Relaxed structures from a DFT study of these cases:
- the reaction SnCl2* + F* + HCl(g) → SnCl3* + HF(g) at a top Sn atom (originally bonded to 5 O and 1 F) on fluorinated rutile SnO2(110), with 9.3 F per nm²
- the reaction SnCl3* + F* → Sn vacancy + SnFCl3(g) at a top Sn atom (originally bonded to 5 O and 1 F) on fluorinated rutile SnO2(110), with 9.3 F per nm²
- the reaction Sn* + 4 F* → Sn vacancy + SnF4(g) at a top Sn atom (originally bonded to 5 O and 1 F) on fluorinated rutile SnO2(110), with 9.3 F per nm²
- the reaction Sn* + 4 F* + 3 HCl(g) → Sn vacancy + SnFCl3(g) + 3 HF(g) at a top Sn atom (originally bonded to 5 O and 1 F) on fluorinated rutile SnO2(110), with 9.3 F per nm²
- the reaction SnCl2* + F* + SiCl4(g) → SnCl3* + SiFCl3(g) at a top Sn atom (originally bonded to 5 O and 1 F) on fluorinated rutile SnO2(110), with 9.3 F per nm²
- the reaction Sn* + 4 F* + 3 SiCl4(g) → Sn vacancy + SnFCl3(g) + 3 SiFCl3(g) at a top Sn atom (originally bonded to 5 O and 1 F) on fluorinated rutile SnO2(110), with 9.3 F per nm²
- a top Sn atom (originally bonded to 5 O and 1 F) carrying 2 Cl (the surface has 2 F fewer) on fluorinated rutile SnO2(110), with 9.3 F per nm²
- a top Sn atom (originally bonded to 5 O and 1 F) carrying 3 Cl (the surface has 3 F fewer) on fluorinated rutile SnO2(110), with 9.3 F per nm²

They can include metastable forms and reference structures, such as a clean host or a free molecule. Learned potentials proposed many of the starting structures, and made any amorphous part.

A slab (Cl3F21O84Sn48), relaxed in r2SCAN+rVV10 with the first 78 atoms held:
156
Lattice="11.7086 0 0 4.0184 10.9974 0 0 0 35" pbc="T T F"
F 2.622 1.834 6.001
F 5.241 3.667 6.001
F 7.865 5.499 6.001
F 10.487 7.33 6.001
F 13.108 9.16 6
F 4.019 10.996 6
F 7.162 0.92 6.77
F 9.783 2.751 6.77
F 12.404 4.586 6.769
F 3.317 6.419 6.77
F 5.939 8.251 6.77
F 8.559 10.085 6.769
Sn 11.705 0.003 7.896
Sn 2.618 1.837 7.897
Sn 5.239 3.67 7.898
Sn 7.86 5.502 7.898
Sn 10.481 7.336 7.897
Sn 13.102 9.168 7.897
O 9.626 0.187 8.003
O 4.697 1.655 8.011
O 12.247 2.02 8.004
O 7.318 3.487 8.01
O 3.159 3.853 8.006
O 9.939 5.321 8.011
O 5.781 5.686 8.006
O 12.56 7.154 8.012
O 8.402 7.519 8.005
O 3.473 8.987 8.01
O 11.023 9.352 8.005
O 6.094 10.82 8.011
Sn 5.851 0.004 8.1
Sn 8.472 1.837 8.101
Sn 11.093 3.67 8.098
Sn 13.714 5.503 8.1
Sn 4.627 7.336 8.1
Sn 7.248 9.169 8.099
O 7.161 0.921 9.353
O 9.782 2.755 9.352
O 12.402 4.587 9.352
O 3.316 6.42 9.352
O 5.937 8.254 9.352
O 8.558 10.087 9.352
O 11.704 0.006 9.982
O 2.617 1.838 9.983
O 5.239 3.671 9.983
O 7.86 5.503 9.983
O 10.481 7.336 9.983
O 13.102 9.17 9.983
Sn 1.308 0.92 11.277
Sn 3.929 2.753 11.277
Sn 6.55 4.586 11.278
Sn 9.171 6.419 11.278
Sn 11.792 8.252 11.277
Sn 14.413 10.085 11.277
O 9.217 0.772 11.363
Sn 7.162 0.921 11.416
O 5.106 1.071 11.364
O 11.839 2.604 11.364
Sn 9.783 2.753 11.415
O 7.727 2.903 11.363
O 2.751 4.437 11.364
Sn 12.404 4.586 11.414
O 10.348 4.736 11.364
O 5.373 6.27 11.362
Sn 3.317 6.42 11.415
O 12.969 6.569 11.362
O 7.994 8.103 11.363
Sn 5.938 8.252 11.415
O 3.882 8.402 11.363
O 10.614 9.936 11.362
Sn 8.559 10.085 11.415
O 6.503 10.235 11.362
O 11.706 0.004 12.594
O 2.618 1.837 12.595
O 5.239 3.671 12.595
O 7.86 5.504 12.595
O 10.482 7.336 12.595
O 13.102 9.169 12.594
O 12.412 4.578 13.448
O 3.309 6.433 13.445
O 5.928 8.259 13.447
O 8.555 10.098 13.448
O 7.169 0.904 13.46
O 9.793 2.742 13.461
Sn 11.706 0.005 14.626
Sn 2.625 1.844 14.626
Sn 5.257 3.676 14.641
Sn 7.862 5.5 14.628
Sn 13.094 9.162 14.633
O 9.646 0.148 14.695
O 4.687 1.697 14.698
O 12.273 1.989 14.688
O 7.304 3.505 14.65
O 3.204 3.824 14.695
O 9.925 5.346 14.665
O 5.798 5.656 14.664
O 12.522 7.182 14.706
Sn 10.467 7.327 14.664
O 8.423 7.49 14.662
O 3.44 9.024 14.691
O 11.035 9.311 14.71
O 6.071 10.859 14.683
Sn 5.849 0.006 14.77
Sn 8.477 1.832 14.77
Sn 11.095 3.671 14.773
Sn 2.012 5.504 14.752
Sn 4.625 7.34 14.766
Sn 7.244 9.167 14.756
O 12.439 4.562 16.042
O 3.305 6.433 16.045
O 8.548 10.089 16.044
O 7.168 0.925 16.086
O 9.778 2.742 16.093
O 5.921 8.275 16.051
O 7.855 5.469 16.642
O 11.697 0.034 16.687
O 2.648 1.841 16.682
O 5.327 3.685 16.727
O 13.067 9.177 16.701
O 10.426 7.281 16.766
Sn 1.345 0.911 17.928
Sn 3.972 2.756 17.924
Sn 14.407 10.095 17.92
O 9.229 0.763 18.03
O 5.092 1.075 17.986
O 11.943 2.561 18.026
F 7.696 2.887 17.951
O 2.82 4.411 18.021
Sn 6.519 4.733 18.011
O 10.396 4.719 17.957
O 5.319 6.316 17.996
O 12.963 6.589 17.981
O 7.978 8.076 18.001
Sn 11.778 8.209 17.953
O 3.84 8.467 18.024
O 10.607 9.853 17.99
O 6.473 10.272 18.023
Sn 12.456 4.584 18.114
Sn 9.096 6.33 18.059
Sn 3.295 6.454 18.131
Sn 5.922 8.275 18.145
Sn 8.533 10.053 18.114
Sn 7.151 0.793 18.151
Sn 9.912 2.732 18.167
F 11.695 0.034 19.253
F 2.666 1.83 19.257
F 5.27 3.634 19.278
O 7.851 5.372 19.271
F 13.097 9.216 19.259
Cl 10.527 7.327 19.878
F 12.478 4.583 20.016
F 3.267 6.461 20.032
F 5.882 8.317 20.043
F 8.532 10.098 20.015
Cl 7.053 0.968 20.442
Cl 9.821 2.806 20.46

A slab (Cl3F21O84Sn48), relaxed in r2SCAN+rVV10 with the first 78 atoms held:
156
Lattice="11.7086 0 0 4.0184 10.9974 0 0 0 35" pbc="T T F"
F 2.622 1.834 6.001
F 5.241 3.667 6.001
F 7.865 5.499 6.001
F 10.487 7.33 6.001
F 13.108 9.16 6
F 4.019 10.996 6
F 7.162 0.92 6.77
F 9.783 2.751 6.77
F 12.404 4.586 6.769
F 3.317 6.419 6.77
F 5.939 8.251 6.77
F 8.559 10.085 6.769
Sn 11.705 0.003 7.896
Sn 2.618 1.837 7.897
Sn 5.239 3.67 7.898
Sn 7.86 5.502 7.898
Sn 10.481 7.336 7.897
Sn 13.102 9.168 7.897
O 9.626 0.187 8.003
O 4.697 1.655 8.011
O 12.247 2.02 8.004
O 7.318 3.487 8.01
O 3.159 3.853 8.006
O 9.939 5.321 8.011
O 5.781 5.686 8.006
O 12.56 7.154 8.012
O 8.402 7.519 8.005
O 3.473 8.987 8.01
O 11.023 9.352 8.005
O 6.094 10.82 8.011
Sn 5.851 0.004 8.1
Sn 8.472 1.837 8.101
Sn 11.093 3.67 8.098
Sn 13.714 5.503 8.1
Sn 4.627 7.336 8.1
Sn 7.248 9.169 8.099
O 7.161 0.921 9.353
O 9.782 2.755 9.352
O 12.402 4.587 9.352
O 3.316 6.42 9.352
O 5.937 8.254 9.352
O 8.558 10.087 9.352
O 11.704 0.006 9.982
O 2.617 1.838 9.983
O 5.239 3.671 9.983
O 7.86 5.503 9.983
O 10.481 7.336 9.983
O 13.102 9.17 9.983
Sn 1.308 0.92 11.277
Sn 3.929 2.753 11.277
Sn 6.55 4.586 11.278
Sn 9.171 6.419 11.278
Sn 11.792 8.252 11.277
Sn 14.413 10.085 11.277
O 9.217 0.772 11.363
Sn 7.162 0.921 11.416
O 5.106 1.071 11.364
O 11.839 2.604 11.364
Sn 9.783 2.753 11.415
O 7.727 2.903 11.363
O 2.751 4.437 11.364
Sn 12.404 4.586 11.414
O 10.348 4.736 11.364
O 5.373 6.27 11.362
Sn 3.317 6.42 11.415
O 12.969 6.569 11.362
O 7.994 8.103 11.363
Sn 5.938 8.252 11.415
O 3.882 8.402 11.363
O 10.614 9.936 11.362
Sn 8.559 10.085 11.415
O 6.503 10.235 11.362
O 11.706 0.004 12.594
O 2.618 1.837 12.595
O 5.239 3.671 12.595
O 7.86 5.504 12.595
O 10.482 7.336 12.595
O 13.102 9.169 12.594
O 7.197 0.908 13.403
O 12.381 4.546 13.449
O 3.314 6.416 13.429
O 5.952 8.267 13.447
O 9.779 2.729 13.486
O 8.576 10.096 13.456
Sn 2.632 1.845 14.633
Sn 7.858 5.49 14.639
Sn 13.091 9.17 14.644
Sn 4.029 10.991 14.636
Sn 5.904 0.039 14.748
O 9.68 0.135 14.719
O 4.67 1.705 14.675
O 12.285 1.983 14.746
O 7.292 3.522 14.661
Sn 5.257 3.664 14.657
O 3.19 3.831 14.717
O 9.92 5.352 14.705
Sn 13.687 5.486 14.696
O 5.787 5.659 14.691
O 12.53 7.173 14.687
Sn 4.64 7.347 14.714
Sn 10.474 7.328 14.661
O 8.419 7.485 14.692
O 3.45 9.004 14.685
O 11.041 9.291 14.704
O 6.093 10.855 14.684
Sn 8.446 1.801 14.828
Sn 11.067 3.651 14.806
Sn 7.266 9.173 14.752
O 7.136 0.915 16.019
O 3.287 6.443 15.962
O 8.583 10.105 16.032
O 9.755 2.754 16.125
O 12.414 4.608 16.064
O 5.925 8.261 16.075
O 2.726 1.807 16.722
O 7.829 5.463 16.676
O 13.087 9.12 16.723
O 4.119 10.913 16.697
O 5.272 3.705 16.777
O 10.429 7.344 16.777
Sn 1.371 0.895 17.941
Sn 3.232 6.471 17.928
O 11.985 2.563 17.992
Sn 3.955 2.774 18.009
Sn 11.729 8.312 18.003
Sn 8.57 10.028 18.027
Sn 14.422 10.088 17.951
O 2.785 4.48 18.066
O 10.356 4.674 18.052
Sn 6.494 4.754 18.071
O 5.23 6.317 18.112
Sn 9.127 6.319 18.065
O 12.943 6.626 18.124
O 8.004 8.084 18.058
O 3.817 8.413 18.133
O 6.539 10.255 18.106
O 9.404 0.699 18.157
Sn 9.953 2.59 18.201
Sn 12.397 4.591 18.15
Sn 5.936 8.27 18.164
O 4.967 1.037 18.409
O 10.577 9.93 18.423
Cl 7.472 2.551 18.632
F 2.564 1.928 19.307
O 7.789 5.555 19.304
F 10.521 7.263 19.336
F 13.152 9.045 19.292
F 4.172 10.941 19.289
F 5.048 3.866 19.354
Sn 6.239 0.491 19.983
F 10.073 2.745 20.103
F 12.536 4.624 20.053
F 5.869 8.288 20.07
F 8.719 10.105 20.133
Cl 12.107 10.946 21.21
Cl 5.215 1.866 21.54

A slab (Cl3F21O84Sn48), relaxed in r2SCAN+rVV10 with the first 78 atoms held:
156
Lattice="11.7086 0 0 4.0184 10.9974 0 0 0 35" pbc="T T F"
F 2.622 1.834 6.001
F 5.241 3.667 6.001
F 7.865 5.499 6.001
F 10.487 7.33 6.001
F 13.108 9.16 6
F 4.019 10.996 6
F 7.162 0.92 6.77
F 9.783 2.751 6.77
F 12.404 4.586 6.769
F 3.317 6.419 6.77
F 5.939 8.251 6.77
F 8.559 10.085 6.769
Sn 11.705 0.003 7.896
Sn 2.618 1.837 7.897
Sn 5.239 3.67 7.898
Sn 7.86 5.502 7.898
Sn 10.481 7.336 7.897
Sn 13.102 9.168 7.897
O 9.626 0.187 8.003
O 4.697 1.655 8.011
O 12.247 2.02 8.004
O 7.318 3.487 8.01
O 3.159 3.853 8.006
O 9.939 5.321 8.011
O 5.781 5.686 8.006
O 12.56 7.154 8.012
O 8.402 7.519 8.005
O 3.473 8.987 8.01
O 11.023 9.352 8.005
O 6.094 10.82 8.011
Sn 5.851 0.004 8.1
Sn 8.472 1.837 8.101
Sn 11.093 3.67 8.098
Sn 13.714 5.503 8.1
Sn 4.627 7.336 8.1
Sn 7.248 9.169 8.099
O 7.161 0.921 9.353
O 9.782 2.755 9.352
O 12.402 4.587 9.352
O 3.316 6.42 9.352
O 5.937 8.254 9.352
O 8.558 10.087 9.352
O 11.704 0.006 9.982
O 2.617 1.838 9.983
O 5.239 3.671 9.983
O 7.86 5.503 9.983
O 10.481 7.336 9.983
O 13.102 9.17 9.983
Sn 1.308 0.92 11.277
Sn 3.929 2.753 11.277
Sn 6.55 4.586 11.278
Sn 9.171 6.419 11.278
Sn 11.792 8.252 11.277
Sn 14.413 10.085 11.277
O 9.217 0.772 11.363
Sn 7.162 0.921 11.416
O 5.106 1.071 11.364
O 11.839 2.604 11.364
Sn 9.783 2.753 11.415
O 7.727 2.903 11.363
O 2.751 4.437 11.364
Sn 12.404 4.586 11.414
O 10.348 4.736 11.364
O 5.373 6.27 11.362
Sn 3.317 6.42 11.415
O 12.969 6.569 11.362
O 7.994 8.103 11.363
Sn 5.938 8.252 11.415
O 3.882 8.402 11.363
O 10.614 9.936 11.362
Sn 8.559 10.085 11.415
O 6.503 10.235 11.362
O 11.706 0.004 12.594
O 2.618 1.837 12.595
O 5.239 3.671 12.595
O 7.86 5.504 12.595
O 10.482 7.336 12.595
O 13.102 9.169 12.594
O 7.151 0.909 13.398
O 9.781 2.719 13.444
O 12.426 4.582 13.453
O 3.327 6.402 13.46
O 5.938 8.263 13.459
O 8.573 10.097 13.476
Sn 2.624 1.836 14.625
Sn 5.259 3.668 14.624
Sn 10.486 7.323 14.631
Sn 4.016 10.987 14.637
O 9.663 0.137 14.705
O 4.664 1.698 14.679
Sn 8.422 1.798 14.741
O 12.276 1.979 14.707
O 7.309 3.543 14.66
Sn 11.094 3.664 14.711
O 3.189 3.822 14.735
O 9.91 5.334 14.661
Sn 7.864 5.507 14.663
O 5.812 5.663 14.718
O 12.553 7.175 14.687
O 8.419 7.484 14.706
O 3.442 9.008 14.71
Sn 13.088 9.167 14.664
O 11.043 9.3 14.681
O 6.074 10.851 14.704
Sn 5.894 0.03 14.799
Sn 2.01 5.501 14.795
Sn 4.63 7.339 14.769
Sn 7.262 9.175 14.766
O 7.158 0.955 16.015
O 9.768 2.739 15.993
O 12.37 4.559 16.075
O 3.333 6.423 16.076
O 5.936 8.279 16.079
O 8.563 10.126 16.095
O 2.664 1.792 16.703
O 5.31 3.662 16.686
O 10.486 7.264 16.658
O 4.022 10.987 16.718
O 7.889 5.474 16.788
O 13.051 9.148 16.765
Sn 3.936 2.81 17.897
Sn 1.34 0.884 17.956
Sn 9.861 2.604 17.957
O 2.772 4.413 18.023
Sn 6.511 4.618 18.026
O 12.986 6.522 18.025
Sn 11.777 8.123 18.018
F 10.606 9.85 17.969
Sn 14.376 10.101 17.996
O 11.896 2.529 18.087
O 5.376 6.263 18.073
Sn 9.227 6.409 18.065
O 8.002 8.095 18.07
O 3.845 8.448 18.085
Sn 8.57 10.06 18.119
O 6.53 10.265 18.138
F 7.865 3.059 18.215
O 10.286 4.582 18.181
Sn 12.399 4.558 18.165
Sn 3.313 6.429 18.154
Sn 5.923 8.265 18.155
O 9.396 0.781 18.383
O 4.937 1.067 18.421
F 2.557 1.904 19.282
O 5.359 3.468 19.297
O 10.493 7.315 19.281
F 13.061 9.144 19.314
F 4.148 10.923 19.316
F 7.814 5.502 19.362
F 12.416 4.464 20.07
F 3.32 6.392 20.059
F 5.994 8.275 20.065
Sn 5.591 1.628 20.287
Cl 9.039 10.113 20.566
Cl 7.776 1.536 20.954
Cl 4.215 2.213 22.016
